Relaxed surfaces of NdTe (Fm-3m)

Miller indices refer to the conventional cell with roughly a = 6.4 Å. A slab's termination, or an adsorbate's site, needn't be the most stable one. Unless it was free, the lattice is the bulk crystal's, which may come from another functional.

A (100) slab (3 Nd and 3 Te atoms), relaxed in RPBE:
6
Lattice="4.54 0 0 0 4.54 0 0 0 21.9405" pbc="T T F"
Te 2.27 2.27 7.535
Nd 0 0 7.991
Te 0 0 10.97
Nd 2.27 2.27 10.97
Nd 0 0 13.949
Te 2.27 2.27 14.405

A (100) slab with H added as an adsorbate (1 H, 6 Nd and 6 Te atoms), relaxed in RPBE with the first 8 atoms held:
13
Lattice="4.54 4.54 0 -4.54 4.54 0 0 0 21.9405" pbc="T T F"
Te -2.27 2.27 6.285
Te 2.27 2.27 6.285
Nd 0 0 6.741
Nd 0 4.54 6.741
Te 0 0 9.72
Nd -2.27 2.27 9.72
Nd 2.27 2.27 9.72
Te 0 4.54 9.72
Nd 0.002 0.427 12.787
Nd 0.002 4.113 12.787
Te -1.883 6.81 12.946
Te 1.887 6.81 12.945
H 0.001 2.27 14.003

A (100) slab with H added as an adsorbate (1 H, 6 Nd and 6 Te atoms), relaxed in RPBE with the first 8 atoms held:
13
Lattice="4.54 4.54 0 -4.54 4.54 0 0 0 21.9405" pbc="T T F"
Te -2.27 2.27 6.285
Te 2.27 2.27 6.285
Nd 0 0 6.741
Nd 0 4.54 6.741
Te 0 0 9.72
Nd -2.27 2.27 9.72
Nd 2.27 2.27 9.72
Te 0 4.54 9.72
Nd -0.024 4.516 12.716
Nd 4.522 4.522 13.02
Te 2.252 2.252 13.072
Te 2.245 6.785 13.074
H 0.08 0.08 15.085

A (100) slab with OH added as an adsorbate (1 H, 6 Nd, 1 O and 6 Te atoms), relaxed in RPBE with the first 8 atoms held:
14
Lattice="4.54 4.54 0 -4.54 4.54 0 0 0 21.9405" pbc="T T F"
Te -2.27 2.27 6.285
Te 2.27 2.27 6.285
Nd 0 0 6.741
Nd 0 4.54 6.741
Te 0 0 9.72
Nd -2.27 2.27 9.72
Nd 2.27 2.27 9.72
Te 0 4.54 9.72
Nd 0 4.539 12.68
Te -2.271 2.27 13.024
Te 2.271 2.27 13.024
Nd 0 0 13.352
O 0 0.001 15.45
H 0 9.064 16.414

A (100) slab with OH added as an adsorbate (1 H, 6 Nd, 1 O and 6 Te atoms), relaxed in RPBE with the first 8 atoms held:
14
Lattice="4.54 4.54 0 -4.54 4.54 0 0 0 21.9405" pbc="T T F"
Te -2.27 2.27 6.285
Te 2.27 2.27 6.285
Nd 0 0 6.741
Nd 0 4.54 6.741
Te 0 0 9.72
Nd -2.27 2.27 9.72
Nd 2.27 2.27 9.72
Te 0 4.54 9.72
Nd 0.006 4.091 12.85
Nd 0.004 0.458 12.852
Te -1.848 6.811 12.905
Te 1.813 6.815 12.904
O 0.023 2.275 14.471
H -0.837 2.273 14.93

A (100) slab (6 Nd and 6 Te atoms), relaxed in RPBE with the first 8 atoms held:
12
Lattice="4.54 4.54 0 -4.54 4.54 0 0 0 21.9405" pbc="T T F"
Te -2.27 2.27 6.285
Te 2.27 2.27 6.285
Nd 0 0 6.741
Nd 0 4.54 6.741
Te 0 0 9.72
Nd -2.27 2.27 9.72
Nd 2.27 2.27 9.72
Te 0 4.54 9.72
Nd 0 0.001 12.692
Nd 0 4.54 12.69
Te -2.271 2.27 13.189
Te 2.271 2.27 13.189
